Relaxed point defects in CuIn5Te8 (P-42m)

Each is one defect in a periodic cell, named by the atoms that it adds and removes. Nearby atoms may have rearranged, and its site needn't be the most stable one. Unless it was free, the lattice is the bulk crystal's, which may come from another functional.

One interstitial H atom (Cu4HIn20Te32, charge -1), relaxed in r2SCAN+rVV10:
57
Lattice="-12.4187 0 0 0 -12.4187 0 -6.2094 -6.2094 12.3951" pbc="T T T"
Cu -6.201 -6.225 0.011
Cu -12.4 -6.258 0.056
Te -10.795 -10.827 1.211
Te -10.829 -4.56 1.248
Te -7.792 -1.644 1.221
Te -4.622 -10.8 1.254
Te -7.833 -7.788 1.289
Te -4.584 -4.633 1.272
Te -1.614 -1.571 1.281
Te -1.478 -7.921 1.364
In -9.238 -12.391 2.903
In -3.04 -6.264 2.922
In -6.179 -3.101 2.943
In -3.102 -12.368 2.966
In -6.204 -9.292 2.962
In -9.29 -6.119 2.955
In -12.424 -3.082 2.968
In -12.173 -9.38 3.165
H -10.819 -10.498 4.493
Te -10.999 -13.762 4.73
Te -4.82 -13.795 4.762
Te -7.484 -11.087 4.75
Te -13.846 -11.046 4.84
Te -4.822 -7.556 4.762
Te -11.04 -7.306 4.813
Te -13.818 -4.809 4.781
Te -7.556 -4.788 4.794
In -9.713 -9.642 5.762
In -9.321 -15.495 6.175
In -3.146 -9.301 6.197
In -3.155 -3.134 6.194
Te -7.829 -7.866 7.489
Te -13.844 -13.87 7.63
Te -4.868 -4.84 7.638
Te -7.632 -13.795 7.656
Te -4.822 -11.016 7.657
Te -13.83 -7.617 7.651
Te -11.018 -4.764 7.653
Te -11.135 -11.106 7.752
In -9.262 -6.297 9.332
In -15.522 -12.425 9.435
In -6.318 -9.289 9.391
In -15.551 -6.212 9.443
In -12.409 -15.516 9.485
In -6.228 -15.521 9.451
In -9.335 -12.41 9.498
In -12.429 -9.306 9.495
Te -7.835 -17.077 11.081
Te -14.037 -17.037 11.139
Te -17.01 -14.04 11.135
Te -17.066 -7.845 11.096
Te -10.793 -7.787 11.129
Te -10.789 -14.056 11.201
Te -7.78 -10.857 11.174
Te -14.036 -10.841 11.16
Cu -12.419 -6.209 12.393
Cu -6.208 -6.214 12.376

One interstitial H atom (Cu8HIn40Te64, charge +1), relaxed in r2SCAN+rVV10:
113
Lattice="0 12.4187 -12.3951 12.4187 0 -12.3951 -12.4187 0 -12.3951" pbc="T T T"
Te 1.372 11.042 -32.408
Te 1.396 7.61 -29.551
Te 4.808 11.021 -29.552
Te -1.406 11.019 -29.549
In 0.054 3.218 -27.825
In 9.209 12.361 -27.828
In -3.125 6.247 -27.74
In 3.112 6.228 -27.742
In -6.211 9.326 -27.735
In 0 9.323 -27.738
In 6.191 9.306 -27.742
In 3.094 12.415 -27.738
Te 1.613 4.612 -26.033
Te -1.602 7.815 -26.045
Te 4.604 7.814 -26.032
Te -4.598 10.811 -26.043
Te 1.61 10.807 -26.039
Te 7.809 10.807 -26.037
Cu -6.189 6.186 -24.782
Cu 0.005 6.218 -24.783
Cu -6.198 12.417 -24.784
Cu 0.003 12.414 -24.789
Cu 6.201 12.412 -24.785
Cu -12.343 12.323 -24.682
Te 1.612 1.625 -23.516
Te -1.599 4.619 -23.522
Te 4.593 4.616 -23.533
Te -4.603 7.818 -23.535
Te 1.603 7.825 -23.527
Te 7.801 7.819 -23.533
Te -7.809 10.819 -23.53
Te -1.61 10.819 -23.534
Te 4.592 10.816 -23.528
Te 10.776 10.797 -23.514
In -0.022 3.111 -21.819
In -3.117 6.219 -21.834
In 3.099 6.219 -21.835
In -6.213 9.307 -21.837
In -0.012 9.322 -21.84
In 6.199 9.319 -21.837
In -9.313 12.402 -21.83
Te -1.377 1.376 -20.005
Te 4.819 1.381 -20.027
Te -4.833 4.831 -20.018
Te 1.372 4.833 -20.022
Te 7.574 4.839 -20.032
Te -7.586 7.586 -20.015
Te -1.375 7.584 -20.02
Te 4.825 7.595 -20.015
Te 11.035 7.6 -20.025
Te -4.835 11.04 -20.023
Te 1.377 11.043 -20.022
Te 7.579 11.043 -20.02
In -3.11 3.108 -18.603
In 3.092 3.103 -18.613
In -9.313 9.312 -18.609
In -3.113 9.306 -18.631
In 3.098 9.32 -18.613
In 9.31 9.325 -18.611
Te -4.816 1.399 -17.159
Te 1.397 1.403 -17.155
Te 7.576 1.433 -17.185
Te -7.615 4.806 -17.152
Te -1.4 4.812 -17.159
Te 4.795 4.815 -17.168
Te 10.983 4.845 -17.185
Te -4.808 7.615 -17.153
Te 1.395 7.61 -17.16
Te 7.595 7.624 -17.167
Te -1.4 11.019 -17.158
Te 4.802 11.025 -17.157
In -0.022 9.28 -15.351
In -9.29 0.02 -15.345
In -3.109 0.007 -15.342
In -6.203 3.107 -15.344
In -0.01 3.104 -15.342
In 6.173 3.119 -15.344
In -3.11 6.2 -15.346
In 3.094 6.205 -15.34
Te 10.793 1.626 -13.717
Te 7.845 4.573 -13.666
Te 4.623 7.792 -13.654
Te 1.637 10.774 -13.659
Te -7.807 1.607 -13.638
Te -1.604 1.6 -13.647
Te 4.601 1.598 -13.649
Te -4.6 4.598 -13.645
Te 1.604 4.596 -13.648
Te -1.613 7.804 -13.642
Cu -6.208 6.203 -12.395
Cu -0.004 6.197 -12.392
Te -4.604 1.613 -11.134
Te 1.599 1.608 -11.139
Te 7.797 1.597 -11.125
Te -1.618 4.606 -11.135
Te 4.595 4.603 -11.139
Te 1.595 7.805 -11.133
In -6.223 3.106 -9.453
In -3.109 0.002 -9.447
In 3.1 0.015 -9.444
In 9.302 0.021 -9.42
In -0.002 3.112 -9.45
In 6.196 3.118 -9.439
In -3.109 6.221 -9.449
In 3.109 6.213 -9.439
In 0.011 9.311 -9.435
Te -1.378 1.382 -7.628
Te 4.835 1.377 -7.621
Te 1.375 4.832 -7.626
In -3.112 3.111 -6.256
In 3.109 3.112 -6.231
Te 1.393 1.404 -4.758
H -0.3 0.326 -1.447
